Relaxed structures from a DFT study of these cases:
- the reaction Mo(C6H6)2 → C12H11Mo* + H* (by C-H scission, on the surface's metal atoms) on bare TiN(100)
- the reaction Mo(C6H6)2 → C12H11Mo* + H* (by C-H scission, with the H going to the surface's N) on bare TiN(100)
- Mo(C6H6)2 adsorbed on bare TiN(100)

They can include metastable forms and reference structures, such as a clean host or a free molecule. Learned potentials proposed many of the starting structures, and made any amorphous part.

A slab (C12H12MoN52Ti52), relaxed in r2SCAN+rVV10 with the first 52 atoms held:
129
Lattice="10.77 0 0 0 10.77 0 0 0 27.5" pbc="T T F"
N 0 0 6
Ti 2.071 0.414 6
N 4.142 0.828 6
Ti 6.214 1.243 6
N 8.285 1.657 6
Ti 10.356 2.071 6
N 1.657 2.485 6
Ti 3.728 2.9 6
N 5.799 3.314 6
Ti 7.87 3.728 6
N 9.942 4.142 6
Ti 1.243 4.557 6
N 3.314 4.971 6
Ti 5.385 5.385 6
N 7.456 5.799 6
Ti 9.527 6.214 6
N 0.828 6.628 6
Ti 2.9 7.042 6
N 4.971 7.456 6
Ti 7.042 7.87 6
N 9.113 8.285 6
Ti 0.414 8.699 6
N 2.485 9.113 6
Ti 4.557 9.527 6
N 6.628 9.942 6
Ti 8.699 10.356 6
Ti 0 0 8.112
N 2.071 0.414 8.112
Ti 4.142 0.828 8.112
N 6.214 1.243 8.112
Ti 8.285 1.657 8.112
N 10.356 2.071 8.112
Ti 1.657 2.485 8.112
N 3.728 2.9 8.112
Ti 5.799 3.314 8.112
N 7.87 3.728 8.112
Ti 9.942 4.142 8.112
N 1.243 4.557 8.112
Ti 3.314 4.971 8.112
N 5.385 5.385 8.112
Ti 7.456 5.799 8.112
N 9.527 6.214 8.112
Ti 0.828 6.628 8.112
N 2.9 7.042 8.112
Ti 4.971 7.456 8.112
N 7.042 7.87 8.112
Ti 9.113 8.285 8.112
N 0.414 8.699 8.112
Ti 2.485 9.113 8.112
N 4.557 9.527 8.112
Ti 6.628 9.942 8.112
N 8.699 10.356 8.112
N 0 0.001 10.243
Ti 2.073 0.418 10.234
N 4.142 0.828 10.24
Ti 6.21 1.245 10.234
N 8.284 1.657 10.243
Ti 10.358 2.072 10.23
N 1.656 2.486 10.24
Ti 3.728 2.9 10.216
N 5.8 3.314 10.24
Ti 7.868 3.727 10.23
N 9.942 4.142 10.243
Ti 1.247 4.554 10.234
N 3.314 4.972 10.24
Ti 5.383 5.381 10.234
N 7.456 5.798 10.243
Ti 9.529 6.213 10.226
N 0.83 6.628 10.243
Ti 2.901 7.04 10.23
N 4.971 7.456 10.243
Ti 7.041 7.869 10.227
N 9.113 8.285 10.242
Ti 0.415 8.701 10.227
N 2.486 9.114 10.243
Ti 4.556 9.53 10.229
N 6.627 9.942 10.243
Ti 8.697 10.357 10.227
Ti -0.001 0.002 12.238
Ti 4.141 0.836 12.247
Ti 8.284 1.659 12.238
Ti 1.665 2.487 12.247
Ti 5.791 3.312 12.247
Ti 9.943 4.141 12.238
Ti 3.315 4.963 12.248
Ti 7.457 5.797 12.237
Ti 0.83 6.628 12.237
Ti 4.969 7.456 12.238
Ti 9.113 8.285 12.237
Ti 2.487 9.114 12.239
Ti 6.626 9.941 12.237
N 3.728 2.9 12.318
N 2.069 0.411 12.388
N 6.217 1.24 12.388
N 10.354 2.071 12.4
N 7.872 3.729 12.4
N 1.239 4.559 12.387
N 5.388 5.389 12.386
N 9.527 6.214 12.394
N 2.899 7.044 12.4
N 7.043 7.871 12.395
N 0.414 8.699 12.395
N 4.557 9.526 12.399
N 8.699 10.355 12.394
H 4.804 0.661 15.306
H 2.306 0.872 15.283
C 4.339 1.642 15.273
C 2.923 1.762 15.266
H 6.234 2.721 15.293
C 5.152 2.813 15.264
C 2.317 3.046 15.26
H 1.236 3.139 15.283
C 4.546 4.098 15.251
C 3.13 4.217 15.252
H 5.164 4.988 15.254
H 2.666 5.199 15.272
Mo 3.732 2.945 17.032
H 4.805 0.708 18.845
H 2.311 0.904 18.822
C 4.339 1.686 18.84
C 2.925 1.796 18.823
H 6.22 2.764 18.82
C 5.141 2.85 18.827
C 2.317 3.077 18.819
H 1.238 3.164 18.806
C 4.533 4.131 18.801
C 3.119 4.242 18.809
H 5.147 5.023 18.784
H 2.653 5.22 18.791

A slab (C12H12MoN52Ti52), relaxed in r2SCAN+rVV10 with the first 52 atoms held:
129
Lattice="10.77 0 0 0 10.77 0 0 0 27.5" pbc="T T F"
N 0 0 6
Ti 2.071 0.414 6
N 4.142 0.828 6
Ti 6.214 1.243 6
N 8.285 1.657 6
Ti 10.356 2.071 6
N 1.657 2.485 6
Ti 3.728 2.9 6
N 5.799 3.314 6
Ti 7.87 3.728 6
N 9.942 4.142 6
Ti 1.243 4.557 6
N 3.314 4.971 6
Ti 5.385 5.385 6
N 7.456 5.799 6
Ti 9.527 6.214 6
N 0.828 6.628 6
Ti 2.9 7.042 6
N 4.971 7.456 6
Ti 7.042 7.87 6
N 9.113 8.285 6
Ti 0.414 8.699 6
N 2.485 9.113 6
Ti 4.557 9.527 6
N 6.628 9.942 6
Ti 8.699 10.356 6
Ti 0 0 8.112
N 2.071 0.414 8.112
Ti 4.142 0.828 8.112
N 6.214 1.243 8.112
Ti 8.285 1.657 8.112
N 10.356 2.071 8.112
Ti 1.657 2.485 8.112
N 3.728 2.9 8.112
Ti 5.799 3.314 8.112
N 7.87 3.728 8.112
Ti 9.942 4.142 8.112
N 1.243 4.557 8.112
Ti 3.314 4.971 8.112
N 5.385 5.385 8.112
Ti 7.456 5.799 8.112
N 9.527 6.214 8.112
Ti 0.828 6.628 8.112
N 2.9 7.042 8.112
Ti 4.971 7.456 8.112
N 7.042 7.87 8.112
Ti 9.113 8.285 8.112
N 0.414 8.699 8.112
Ti 2.485 9.113 8.112
N 4.557 9.527 8.112
Ti 6.628 9.942 8.112
N 8.699 10.356 8.112
N 0 -0.001 10.24
Ti 2.067 0.416 10.234
N 4.142 0.829 10.244
Ti 6.216 1.244 10.23
N 8.284 1.657 10.241
Ti 10.355 2.071 10.217
N 1.657 2.485 10.241
Ti 3.726 2.899 10.229
N 5.8 3.313 10.243
Ti 7.874 3.725 10.234
N 9.941 4.143 10.24
Ti 1.24 4.553 10.234
N 3.313 4.97 10.243
Ti 5.386 5.384 10.227
N 7.457 5.799 10.242
Ti 9.528 6.211 10.229
N 0.828 6.627 10.243
Ti 2.898 7.04 10.227
N 4.971 7.456 10.241
Ti 7.043 7.872 10.226
N 9.113 8.285 10.243
Ti 0.413 8.701 10.23
N 2.484 9.113 10.243
Ti 4.554 9.528 10.227
N 6.628 9.943 10.243
Ti 8.701 10.36 10.234
Ti 10.768 0.008 12.246
Ti 4.141 0.83 12.239
Ti 8.293 1.658 12.249
Ti 1.65 2.484 12.247
Ti 5.8 3.312 12.238
Ti 9.943 4.134 12.247
Ti 3.314 4.969 12.238
Ti 7.458 5.8 12.237
Ti 0.826 6.627 12.238
Ti 4.97 7.456 12.237
Ti 9.114 8.285 12.238
Ti 2.483 9.112 12.238
Ti 6.626 9.943 12.238
N 10.357 2.071 12.32
N 2.074 0.413 12.39
N 6.211 1.242 12.399
N 3.73 2.9 12.399
N 7.866 3.73 12.385
N 1.245 4.559 12.388
N 5.385 5.386 12.394
N 9.526 6.215 12.401
N 2.9 7.042 12.395
N 7.04 7.87 12.393
N 0.414 8.697 12.401
N 4.556 9.526 12.394
N 8.696 10.352 12.387
C 8.914 1.754 15.239
C 9.32 3.118 15.248
H 8.571 3.903 15.246
H 1.251 0.267 15.322
C 9.894 0.72 15.261
C 0.504 1.051 15.291
H 7.857 1.501 15.253
C 0.908 2.414 15.303
C 10.699 3.448 15.28
H 0.241 4.486 15.308
H 9.582 10.452 15.272
H 1.963 2.668 15.358
Mo 10.248 2.081 17.044
H 8.343 0.388 18.739
H 7.806 2.833 18.728
C 10.49 0.691 18.845
C 9.142 1.119 18.789
C 8.837 2.504 18.784
C 9.882 3.457 18.835
H 9.65 4.515 18.807
H 10.723 10.403 18.823
H 1.798 1.316 18.895
C 0.765 1.644 18.879
C 0.461 3.03 18.874
H 1.261 3.76 18.892

A slab (C12H12MoN52Ti52), relaxed in r2SCAN+rVV10 with the first 52 atoms held:
129
Lattice="10.77 0 0 0 10.77 0 0 0 27.5" pbc="T T F"
N 0 0 6
Ti 2.071 0.414 6
N 4.142 0.828 6
Ti 6.214 1.243 6
N 8.285 1.657 6
Ti 10.356 2.071 6
N 1.657 2.485 6
Ti 3.728 2.9 6
N 5.799 3.314 6
Ti 7.87 3.728 6
N 9.942 4.142 6
Ti 1.243 4.557 6
N 3.314 4.971 6
Ti 5.385 5.385 6
N 7.456 5.799 6
Ti 9.527 6.214 6
N 0.828 6.628 6
Ti 2.9 7.042 6
N 4.971 7.456 6
Ti 7.042 7.87 6
N 9.113 8.285 6
Ti 0.414 8.699 6
N 2.485 9.113 6
Ti 4.557 9.527 6
N 6.628 9.942 6
Ti 8.699 10.356 6
Ti 0 0 8.112
N 2.071 0.414 8.112
Ti 4.142 0.828 8.112
N 6.214 1.243 8.112
Ti 8.285 1.657 8.112
N 10.356 2.071 8.112
Ti 1.657 2.485 8.112
N 3.728 2.9 8.112
Ti 5.799 3.314 8.112
N 7.87 3.728 8.112
Ti 9.942 4.142 8.112
N 1.243 4.557 8.112
Ti 3.314 4.971 8.112
N 5.385 5.385 8.112
Ti 7.456 5.799 8.112
N 9.527 6.214 8.112
Ti 0.828 6.628 8.112
N 2.9 7.042 8.112
Ti 4.971 7.456 8.112
N 7.042 7.87 8.112
Ti 9.113 8.285 8.112
N 0.414 8.699 8.112
Ti 2.485 9.113 8.112
N 4.557 9.527 8.112
Ti 6.628 9.942 8.112
N 8.699 10.356 8.112
N 0 -0.001 10.244
Ti 2.072 0.414 10.227
N 4.142 0.829 10.242
Ti 6.213 1.243 10.229
N 8.285 1.657 10.243
Ti 10.356 2.07 10.227
N 1.657 2.485 10.242
Ti 3.728 2.9 10.228
N 5.799 3.314 10.243
Ti 7.87 3.728 10.228
N 9.942 4.142 10.24
Ti 1.243 4.557 10.228
N 3.314 4.971 10.242
Ti 5.385 5.385 10.228
N 7.456 5.799 10.242
Ti 9.528 6.214 10.228
N 0.829 6.627 10.238
Ti 2.898 7.042 10.228
N 4.97 7.456 10.24
Ti 7.043 7.872 10.228
N 9.113 8.285 10.242
Ti 0.413 8.697 10.23
N 2.485 9.113 10.242
Ti 4.557 9.528 10.227
N 6.627 9.942 10.238
Ti 8.698 10.355 10.231
Ti 0 -0.001 12.24
Ti 4.142 0.829 12.239
Ti 8.284 1.659 12.239
Ti 1.657 2.485 12.239
Ti 5.8 3.315 12.24
Ti 9.944 4.14 12.235
Ti 3.314 4.971 12.239
Ti 7.456 5.8 12.238
Ti 0.832 6.623 12.236
Ti 4.967 7.457 12.235
Ti 9.112 8.282 12.243
Ti 2.487 9.113 12.238
Ti 6.622 9.943 12.237
N 2.071 0.414 12.393
N 6.213 1.244 12.393
N 10.356 2.07 12.393
N 3.728 2.9 12.393
N 7.872 3.729 12.398
N 1.243 4.555 12.391
N 5.385 5.386 12.397
N 9.527 6.213 12.376
N 2.9 7.042 12.391
N 7.041 7.87 12.377
N 0.415 8.699 12.392
N 4.555 9.527 12.392
N 8.699 10.357 12.391
H 0.046 7.427 14.61
H 7.774 9.514 14.608
H 9.392 5.379 14.856
H 6.364 7.459 14.873
C 10.551 7.054 15.597
C 7.526 9.139 15.598
C 9.74 5.902 15.74
C 6.732 7.976 15.753
H 0.84 8.646 16.625
H 8.662 10.687 16.611
C 0.225 7.761 16.74
C 8.042 9.806 16.735
Mo 8.717 7.628 16.84
C 9.374 5.452 17.031
C 6.451 7.479 17.048
H 8.749 4.574 17.141
H 5.855 6.582 17.166
C 10.627 7.312 18.032
C 7.759 9.31 18.032
C 9.817 6.158 18.177
C 6.964 8.148 18.187
H 0.186 7.855 18.91
H 8.164 9.81 18.904
H 9.525 5.823 19.165
H 6.764 7.759 19.179

A slab (C12H12MoN52Ti52), relaxed in r2SCAN+rVV10 with the first 52 atoms held:
129
Lattice="10.77 0 0 0 10.77 0 0 0 27.5" pbc="T T F"
N 0 0 6
Ti 2.071 0.414 6
N 4.142 0.828 6
Ti 6.214 1.243 6
N 8.285 1.657 6
Ti 10.356 2.071 6
N 1.657 2.485 6
Ti 3.728 2.9 6
N 5.799 3.314 6
Ti 7.87 3.728 6
N 9.942 4.142 6
Ti 1.243 4.557 6
N 3.314 4.971 6
Ti 5.385 5.385 6
N 7.456 5.799 6
Ti 9.527 6.214 6
N 0.828 6.628 6
Ti 2.9 7.042 6
N 4.971 7.456 6
Ti 7.042 7.87 6
N 9.113 8.285 6
Ti 0.414 8.699 6
N 2.485 9.113 6
Ti 4.557 9.527 6
N 6.628 9.942 6
Ti 8.699 10.356 6
Ti 0 0 8.112
N 2.071 0.414 8.112
Ti 4.142 0.828 8.112
N 6.214 1.243 8.112
Ti 8.285 1.657 8.112
N 10.356 2.071 8.112
Ti 1.657 2.485 8.112
N 3.728 2.9 8.112
Ti 5.799 3.314 8.112
N 7.87 3.728 8.112
Ti 9.942 4.142 8.112
N 1.243 4.557 8.112
Ti 3.314 4.971 8.112
N 5.385 5.385 8.112
Ti 7.456 5.799 8.112
N 9.527 6.214 8.112
Ti 0.828 6.628 8.112
N 2.9 7.042 8.112
Ti 4.971 7.456 8.112
N 7.042 7.87 8.112
Ti 9.113 8.285 8.112
N 0.414 8.699 8.112
Ti 2.485 9.113 8.112
N 4.557 9.527 8.112
Ti 6.628 9.942 8.112
N 8.699 10.356 8.112
N 0.001 0 10.237
Ti 2.071 0.415 10.228
N 4.143 0.829 10.242
Ti 6.214 1.243 10.227
N 8.285 1.657 10.243
Ti 10.356 2.07 10.228
N 1.657 2.486 10.242
Ti 3.728 2.9 10.228
N 5.799 3.314 10.242
Ti 7.87 3.729 10.227
N 9.941 4.142 10.24
Ti 1.243 4.556 10.228
N 3.313 4.971 10.243
Ti 5.385 5.385 10.229
N 7.455 5.798 10.238
Ti 9.526 6.215 10.228
N 0.828 6.628 10.242
Ti 2.899 7.042 10.228
N 4.971 7.456 10.243
Ti 7.043 7.869 10.231
N 9.113 8.285 10.242
Ti 0.413 8.7 10.228
N 2.486 9.113 10.24
Ti 4.557 9.528 10.227
N 6.628 9.942 10.244
Ti 8.701 10.355 10.231
Ti 0.005 0.004 12.236
Ti 4.142 0.829 12.239
Ti 8.285 1.659 12.238
Ti 1.657 2.486 12.239
Ti 5.798 3.314 12.239
Ti 9.941 4.139 12.235
Ti 3.313 4.971 12.24
Ti 7.454 5.794 12.236
Ti 0.828 6.627 12.238
Ti 4.969 7.456 12.239
Ti 9.115 8.282 12.243
Ti 2.488 9.116 12.235
Ti 6.628 9.942 12.24
N 2.073 0.414 12.391
N 6.214 1.243 12.393
N 10.356 2.072 12.392
N 3.728 2.9 12.393
N 7.87 3.727 12.392
N 1.241 4.557 12.396
N 5.383 5.384 12.393
N 9.527 6.213 12.381
N 2.898 7.043 12.398
N 7.041 7.871 12.39
N 0.415 8.699 12.374
N 4.558 9.528 12.393
N 8.698 10.357 12.39
H 7.806 7.036 14.626
H 9.978 10.021 14.573
H 1.218 8.548 14.845
H 9.82 5.575 14.903
C 8.182 6.798 15.618
C 10.348 9.77 15.564
C 0.709 8.932 15.723
C 9.324 5.977 15.78
H 8.776 0.107 16.569
H 6.672 7.994 16.621
C 9.649 10.249 16.697
C 7.535 7.351 16.75
Mo 9.729 7.971 16.837
C 1.148 8.576 17.02
C 9.823 5.706 17.076
H 2.005 7.924 17.144
H 10.707 5.091 17.199
C 8.029 7.072 18.049
C 10.088 9.893 17.996
C 9.173 6.252 18.211
C 0.454 9.06 18.157
H 7.54 7.497 18.917
H 9.548 10.246 18.866
H 9.561 6.056 19.204
H 0.78 8.778 19.151

A slab (C12H12MoN52Ti52), relaxed in r2SCAN+rVV10 with the first 52 atoms held:
129
Lattice="10.77 0 0 0 10.77 0 0 0 27.5" pbc="T T F"
N 0 0 6
Ti 2.071 0.414 6
N 4.142 0.828 6
Ti 6.214 1.243 6
N 8.285 1.657 6
Ti 10.356 2.071 6
N 1.657 2.485 6
Ti 3.728 2.9 6
N 5.799 3.314 6
Ti 7.87 3.728 6
N 9.942 4.142 6
Ti 1.243 4.557 6
N 3.314 4.971 6
Ti 5.385 5.385 6
N 7.456 5.799 6
Ti 9.527 6.214 6
N 0.828 6.628 6
Ti 2.9 7.042 6
N 4.971 7.456 6
Ti 7.042 7.87 6
N 9.113 8.285 6
Ti 0.414 8.699 6
N 2.485 9.113 6
Ti 4.557 9.527 6
N 6.628 9.942 6
Ti 8.699 10.356 6
Ti 0 0 8.112
N 2.071 0.414 8.112
Ti 4.142 0.828 8.112
N 6.214 1.243 8.112
Ti 8.285 1.657 8.112
N 10.356 2.071 8.112
Ti 1.657 2.485 8.112
N 3.728 2.9 8.112
Ti 5.799 3.314 8.112
N 7.87 3.728 8.112
Ti 9.942 4.142 8.112
N 1.243 4.557 8.112
Ti 3.314 4.971 8.112
N 5.385 5.385 8.112
Ti 7.456 5.799 8.112
N 9.527 6.214 8.112
Ti 0.828 6.628 8.112
N 2.9 7.042 8.112
Ti 4.971 7.456 8.112
N 7.042 7.87 8.112
Ti 9.113 8.285 8.112
N 0.414 8.699 8.112
Ti 2.485 9.113 8.112
N 4.557 9.527 8.112
Ti 6.628 9.942 8.112
N 8.699 10.356 8.112
N 0 0 10.244
Ti 2.074 0.415 10.23
N 4.141 0.828 10.24
Ti 6.213 1.243 10.216
N 8.285 1.657 10.24
Ti 10.354 2.07 10.229
N 1.657 2.485 10.243
Ti 3.732 2.897 10.234
N 5.799 3.315 10.24
Ti 7.868 3.725 10.234
N 9.941 4.141 10.243
Ti 1.244 4.556 10.227
N 3.315 4.971 10.243
Ti 5.386 5.382 10.23
N 7.456 5.799 10.243
Ti 9.526 6.212 10.227
N 0.828 6.628 10.242
Ti 2.9 7.044 10.226
N 4.971 7.457 10.243
Ti 7.041 7.872 10.23
N 9.112 8.285 10.243
Ti 0.412 8.7 10.227
N 2.485 9.114 10.243
Ti 4.559 9.532 10.234
N 6.627 9.941 10.24
Ti 8.695 10.358 10.234
Ti -0.001 0.002 12.239
Ti 4.151 0.83 12.249
Ti 8.277 1.656 12.245
Ti 1.657 2.484 12.238
Ti 5.801 3.305 12.248
Ti 9.942 4.141 12.237
Ti 3.316 4.972 12.237
Ti 7.454 5.798 12.238
Ti 0.828 6.628 12.237
Ti 4.972 7.457 12.238
Ti 9.111 8.284 12.238
Ti 2.485 9.115 12.237
Ti 6.626 9.949 12.246
N 6.214 1.243 12.318
N 2.069 0.414 12.4
N 10.357 2.072 12.399
N 3.724 2.903 12.383
N 7.873 3.731 12.388
N 1.243 4.557 12.395
N 5.384 5.387 12.4
N 9.528 6.214 12.394
N 2.899 7.042 12.394
N 7.042 7.869 12.4
N 0.414 8.698 12.395
N 4.554 9.523 12.386
N 8.701 10.354 12.39
C 4.862 0.619 15.242
C 4.937 2.038 15.236
H 4.029 2.629 15.228
H 3.896 0.125 15.262
C 7.323 0.489 15.28
C 7.398 1.907 15.276
H 8.363 2.402 15.316
C 6.203 2.684 15.253
H 6.261 3.767 15.279
H 5.997 9.53 15.3
C 6.058 10.613 15.267
H 8.232 10.668 15.308
Mo 6.099 1.274 17.032
H 3.572 1.52 18.748
C 5.241 0.13 18.804
C 4.65 1.419 18.791
C 6.878 2.443 18.825
C 5.467 2.572 18.806
H 7.504 3.327 18.822
H 5.014 3.556 18.782
H 4.615 10.016 18.784
C 6.651 0.001 18.852
H 8.547 1.054 18.87
C 7.469 1.155 18.857
H 7.104 9.787 18.864

A slab (C12H12MoN52Ti52), relaxed in r2SCAN+rVV10 with the first 52 atoms held:
129
Lattice="10.77 0 0 0 10.77 0 0 0 27.5" pbc="T T F"
N 0 0 6
Ti 2.071 0.414 6
N 4.142 0.828 6
Ti 6.214 1.243 6
N 8.285 1.657 6
Ti 10.356 2.071 6
N 1.657 2.485 6
Ti 3.728 2.9 6
N 5.799 3.314 6
Ti 7.87 3.728 6
N 9.942 4.142 6
Ti 1.243 4.557 6
N 3.314 4.971 6
Ti 5.385 5.385 6
N 7.456 5.799 6
Ti 9.527 6.214 6
N 0.828 6.628 6
Ti 2.9 7.042 6
N 4.971 7.456 6
Ti 7.042 7.87 6
N 9.113 8.285 6
Ti 0.414 8.699 6
N 2.485 9.113 6
Ti 4.557 9.527 6
N 6.628 9.942 6
Ti 8.699 10.356 6
Ti 0 0 8.112
N 2.071 0.414 8.112
Ti 4.142 0.828 8.112
N 6.214 1.243 8.112
Ti 8.285 1.657 8.112
N 10.356 2.071 8.112
Ti 1.657 2.485 8.112
N 3.728 2.9 8.112
Ti 5.799 3.314 8.112
N 7.87 3.728 8.112
Ti 9.942 4.142 8.112
N 1.243 4.557 8.112
Ti 3.314 4.971 8.112
N 5.385 5.385 8.112
Ti 7.456 5.799 8.112
N 9.527 6.214 8.112
Ti 0.828 6.628 8.112
N 2.9 7.042 8.112
Ti 4.971 7.456 8.112
N 7.042 7.87 8.112
Ti 9.113 8.285 8.112
N 0.414 8.699 8.112
Ti 2.485 9.113 8.112
N 4.557 9.527 8.112
Ti 6.628 9.942 8.112
N 8.699 10.356 8.112
N 0.001 -0.001 10.237
Ti 2.07 0.414 10.228
N 4.142 0.829 10.241
Ti 6.215 1.244 10.229
N 8.285 1.657 10.242
Ti 10.355 2.069 10.23
N 1.657 2.485 10.242
Ti 3.729 2.9 10.227
N 5.799 3.315 10.239
Ti 7.869 3.727 10.231
N 9.942 4.142 10.244
Ti 1.243 4.556 10.227
N 3.314 4.971 10.242
Ti 5.385 5.385 10.229
N 7.456 5.799 10.243
Ti 9.528 6.213 10.227
N 0.829 6.627 10.242
Ti 2.9 7.042 10.228
N 4.971 7.457 10.243
Ti 7.042 7.871 10.228
N 9.113 8.284 10.24
Ti 0.415 8.699 10.228
N 2.486 9.113 10.242
Ti 4.556 9.527 10.228
N 6.628 9.942 10.242
Ti 8.7 10.356 10.228
Ti 4.139 0.829 12.236
Ti 8.284 1.654 12.243
Ti 1.659 2.485 12.238
Ti 5.794 3.316 12.236
Ti 9.943 4.142 12.239
Ti 3.314 4.971 12.239
Ti 7.456 5.801 12.239
Ti 0.829 6.628 12.239
Ti 4.972 7.457 12.24
Ti 9.116 8.282 12.235
Ti 2.486 9.113 12.239
Ti 6.627 9.942 12.238
Ti 0.004 10.765 12.236
N 2.072 0.414 12.391
N 6.213 1.243 12.381
N 10.357 2.072 12.389
N 3.727 2.9 12.392
N 7.871 3.73 12.389
N 1.243 4.556 12.393
N 5.385 5.386 12.393
N 9.528 6.212 12.393
N 2.9 7.042 12.393
N 7.043 7.871 12.398
N 0.415 8.697 12.391
N 4.557 9.529 12.396
N 8.699 10.355 12.375
H 10.053 0.801 14.57
H 7.044 2.942 14.623
H 8.598 9.546 14.845
H 5.614 0.906 14.914
C 9.811 0.424 15.561
C 6.819 2.564 15.617
C 8.983 10.056 15.722
C 6.012 1.413 15.787
H 0.142 2.004 16.563
H 7.998 4.094 16.608
C 10.289 1.126 16.693
C 7.371 3.22 16.743
Mo 8.011 1.031 16.836
C 8.635 9.615 17.02
C 5.748 0.92 17.087
H 7.992 8.752 17.145
H 5.135 0.036 17.217
C 9.938 0.686 17.993
C 7.106 2.727 18.045
C 6.293 1.579 18.216
C 9.113 10.315 18.156
H 10.284 1.232 18.862
H 7.535 3.221 18.909
H 8.829 9.991 19.15
H 6.101 1.196 19.211

A slab (C12H12MoN52Ti52), relaxed in r2SCAN+rVV10 with the first 52 atoms held:
129
Lattice="10.77 0 0 0 10.77 0 0 0 27.5" pbc="T T F"
N 0 0 6
Ti 2.071 0.414 6
N 4.142 0.828 6
Ti 6.214 1.243 6
N 8.285 1.657 6
Ti 10.356 2.071 6
N 1.657 2.485 6
Ti 3.728 2.9 6
N 5.799 3.314 6
Ti 7.87 3.728 6
N 9.942 4.142 6
Ti 1.243 4.557 6
N 3.314 4.971 6
Ti 5.385 5.385 6
N 7.456 5.799 6
Ti 9.527 6.214 6
N 0.828 6.628 6
Ti 2.9 7.042 6
N 4.971 7.456 6
Ti 7.042 7.87 6
N 9.113 8.285 6
Ti 0.414 8.699 6
N 2.485 9.113 6
Ti 4.557 9.527 6
N 6.628 9.942 6
Ti 8.699 10.356 6
Ti 0 0 8.112
N 2.071 0.414 8.112
Ti 4.142 0.828 8.112
N 6.214 1.243 8.112
Ti 8.285 1.657 8.112
N 10.356 2.071 8.112
Ti 1.657 2.485 8.112
N 3.728 2.9 8.112
Ti 5.799 3.314 8.112
N 7.87 3.728 8.112
Ti 9.942 4.142 8.112
N 1.243 4.557 8.112
Ti 3.314 4.971 8.112
N 5.385 5.385 8.112
Ti 7.456 5.799 8.112
N 9.527 6.214 8.112
Ti 0.828 6.628 8.112
N 2.9 7.042 8.112
Ti 4.971 7.456 8.112
N 7.042 7.87 8.112
Ti 9.113 8.285 8.112
N 0.414 8.699 8.112
Ti 2.485 9.113 8.112
N 4.557 9.527 8.112
Ti 6.628 9.942 8.112
N 8.699 10.356 8.112
Ti 2.062 0.414 10.197
N 4.143 0.829 10.238
Ti 6.227 1.233 10.23
Ti 10.351 2.052 10.231
N 1.654 2.485 10.239
Ti 3.724 2.9 10.23
N 5.799 3.313 10.239
Ti 7.872 3.724 10.218
N 9.942 4.143 10.237
Ti 1.244 4.55 10.225
N 3.312 4.97 10.238
Ti 5.381 5.388 10.222
N 7.454 5.801 10.242
Ti 9.525 6.228 10.223
N 0.827 6.629 10.239
Ti 2.896 7.042 10.226
N 4.971 7.458 10.241
Ti 7.053 7.886 10.236
Ti 0.397 8.714 10.227
N 2.484 9.111 10.24
Ti 4.559 9.528 10.227
N 10.768 -0.001 10.263
N 8.286 1.653 10.273
N 9.112 8.29 10.262
N 6.633 9.943 10.265
Ti 8.706 10.357 10.28
Ti 4.126 0.837 12.232
Ti 5.789 3.317 12.228
Ti 9.944 4.163 12.227
Ti 3.308 4.967 12.236
Ti 7.448 5.796 12.236
Ti 0.841 6.625 12.231
Ti 4.961 7.448 12.233
Ti 2.492 9.122 12.247
N 2.084 0.418 12.285
N 6.193 1.254 12.342
Ti 8.288 1.699 12.327
N 10.353 2.096 12.322
Ti 1.656 2.479 12.251
Ti 9.13 8.235 12.345
N 0.434 8.682 12.304
Ti 6.588 9.934 12.305
N 8.701 10.37 12.336
Ti 0.048 0 12.376
N 3.73 2.902 12.391
N 7.866 3.731 12.408
N 1.241 4.555 12.393
N 5.38 5.386 12.389
N 9.529 6.211 12.399
N 2.897 7.037 12.396
N 7.027 7.854 12.369
N 4.555 9.527 12.389
H 9.283 8.67 14.2
Mo 8.753 10.392 14.466
H 5.599 10.302 14.638
C 0.153 0.029 14.723
H 6.6 1.834 14.811
H 10.741 2.178 14.837
C 0.658 1.345 14.936
H 0.779 8.74 14.891
C 1.108 9.771 14.965
C 6.538 10.461 15.163
C 7.105 0.992 15.265
C 1.979 1.613 15.289
C 2.435 10.027 15.314
C 2.89 0.569 15.45
H 2.295 2.639 15.457
H 3.112 9.198 15.504
H 6.864 8.349 15.557
H 3.915 0.771 15.744
C 7.236 9.353 15.711
C 8.282 1.205 16.041
H 8.684 2.203 16.153
C 8.375 9.579 16.556
C 8.859 0.112 16.738
H 8.891 8.741 17.006
H 9.761 0.265 17.315
